Relaxed structures from a DFT study of P on N's site next to interstitial N in GaN (P63mc)

They can include metastable forms, forms that only their symmetry keeps from distorting, and reference structures, such as a clean host or a free molecule. Many lattices were held, and may come from another functional. Learned potentials proposed many of the starting structures, and made any amorphous part.

A supercell with the defect (78 Ga, 78 N and 1 P atoms, charge -1), relaxed in r2SCAN:
157
Lattice="11.1438 -2.7574 5.1846 -1.592 -8.2721 10.3692 6.3679 -5.5148 -10.3692" pbc="T T T"
N 7.948 -6.435 -8.422
Ga 6.337 -7.352 -7.82
N 9.572 -7.358 -5.855
N 6.346 -7.344 -5.878
N 4.743 -4.617 -5.868
N 12.726 -7.314 -5.757
Ga 7.955 -6.468 -5.283
Ga 6.381 -9.157 -5.192
Ga 9.546 -9.172 -5.15
Ga 4.765 -6.44 -5.202
Ga 11.125 -6.418 -5.154
N 7.927 -6.496 -3.369
N 6.277 -3.657 -3.352
N 12.727 -9.189 -3.253
N 15.89 -9.205 -3.279
N 3.159 -3.672 -3.254
N 6.367 -9.203 -3.243
N 9.545 -9.17 -3.206
N 4.771 -6.436 -3.247
N 11.112 -6.423 -3.206
Ga 7.917 -4.586 -2.965
Ga 4.776 -10.106 -2.593
Ga 7.964 -10.105 -2.585
Ga 11.142 -10.103 -2.598
Ga 14.306 -10.118 -2.613
Ga 6.366 -7.36 -2.617
Ga 12.711 -7.354 -2.598
Ga 15.891 -7.377 -2.627
Ga 4.746 -4.594 -2.616
Ga 9.499 -7.31 -2.548
P 8.399 -4.626 -0.877
N 14.318 -10.114 -0.654
N 6.321 -7.456 -0.676
N 4.633 -4.588 -0.677
N 6.359 -12.872 -0.634
N 11.173 -10.153 -0.647
N 4.747 -10.146 -0.645
N 7.958 -10.138 -0.633
N 9.566 -7.462 -0.601
N 12.714 -7.353 -0.644
N 3.196 -7.345 -0.636
N 11.366 -4.568 -0.637
N 3.173 -1.836 -0.633
Ga 4.756 -11.971 0.001
Ga 7.953 -11.963 0.003
Ga 11.164 -11.975 -0.004
Ga 14.326 -11.949 -0.008
Ga 6.337 -9.258 -0.01
Ga 9.588 -9.269 0.013
Ga 3.185 -9.181 -0.006
Ga 12.734 -9.189 -0.007
Ga 4.816 -6.411 0.002
Ga 11.107 -6.407 -0.008
Ga 14.31 -6.437 -0.02
Ga 3.087 -3.681 -0.007
Ga 1.577 -0.919 -0.004
Ga 7.907 -6.728 0.162
Ga 6.034 -3.577 0.195
N 7.273 -4.917 0.344
N 9.527 -14.668 1.947
N 11.158 -11.965 1.946
N 14.331 -11.946 1.948
N 3.187 -9.184 1.943
N 6.35 -9.219 1.939
N 12.74 -9.198 1.949
N 3.135 -3.679 1.946
N 4.757 -11.963 1.951
N 7.95 -11.943 1.953
N 9.584 -9.247 1.963
N 1.599 -6.429 1.956
N 4.787 -6.424 1.965
N 11.134 -6.437 1.952
N 9.597 -3.647 1.977
N 7.995 -6.628 2.104
N 6.183 -3.541 2.147
Ga 7.875 -4.628 2.312
Ga 6.36 -12.869 2.575
Ga 9.55 -12.85 2.579
Ga 12.747 -12.872 2.591
Ga 4.766 -10.118 2.574
Ga 7.958 -10.098 2.578
Ga 11.166 -10.139 2.601
Ga 14.332 -10.108 2.596
Ga 6.343 -7.397 2.646
Ga 12.722 -7.356 2.575
Ga 3.192 -7.35 2.592
Ga 1.568 -4.593 2.603
Ga 11.155 -4.606 2.606
Ga 3.184 -1.841 2.571
Ga 9.602 -7.421 2.651
Ga 4.702 -4.597 2.668
Ga 6.332 -1.754 2.677
N 7.932 -4.607 4.442
N 6.368 -12.86 4.529
N 9.573 -12.87 4.521
N 12.744 -12.864 4.542
N 1.684 -10.113 4.543
N 4.801 -10.1 4.516
N 7.97 -10.086 4.522
N 12.679 -7.367 4.527
N 14.309 -15.628 4.557
N 11.154 -10.121 4.552
N 3.197 -7.354 4.55
N 6.342 -7.375 4.588
N 9.557 -7.375 4.59
N 1.598 -4.577 4.554
N 4.743 -4.609 4.605
N 11.138 -4.604 4.553
Ga 4.726 -11.94 5.09
Ga 7.996 -11.925 5.11
Ga 7.947 -6.42 5.137
Ga 6.375 -3.682 5.139
Ga 9.5 -3.705 5.123
Ga 12.733 -14.692 5.204
Ga 11.154 -11.954 5.19
Ga 3.238 -9.188 5.2
Ga 6.38 -9.208 5.205
Ga 9.563 -9.203 5.205
Ga 12.742 -9.196 5.186
Ga 1.627 -6.412 5.194
Ga 4.774 -6.44 5.219
Ga 11.122 -6.441 5.194
N 8.024 -11.918 7.029
N 12.72 -14.697 7.148
N 11.164 -11.944 7.136
N 9.564 -9.193 7.149
N 1.605 -6.431 7.145
N 7.947 -6.44 7.116
N 11.132 -6.437 7.136
N 3.205 -9.196 7.154
N 6.37 -9.219 7.157
N 4.777 -6.441 7.163
Ga 9.561 -12.854 7.788
Ga 12.749 -12.862 7.781
Ga 4.786 -10.153 7.794
Ga 1.607 -10.117 7.783
Ga 7.972 -10.127 7.788
Ga 11.155 -10.109 7.782
Ga 3.189 -7.358 7.788
Ga 6.372 -7.37 7.778
Ga 0.009 -7.347 7.783
Ga 9.539 -7.348 7.763
N 4.765 -10.125 9.75
N 11.191 -10.082 9.739
N 8.071 -9.958 9.733
N 3.182 -7.353 9.736
N 6.378 -7.383 9.732
N 9.578 -7.289 9.716
Ga 11.29 -11.921 10.391
Ga 8.329 -11.734 10.448
Ga 3.173 -9.175 10.374
Ga 6.391 -9.227 10.381
Ga 9.636 -9.094 10.382
N 11.17 -11.942 12.341
N 6.362 -9.196 12.336
N 9.564 -9.182 12.332
Ga 7.957 -10.1 12.984
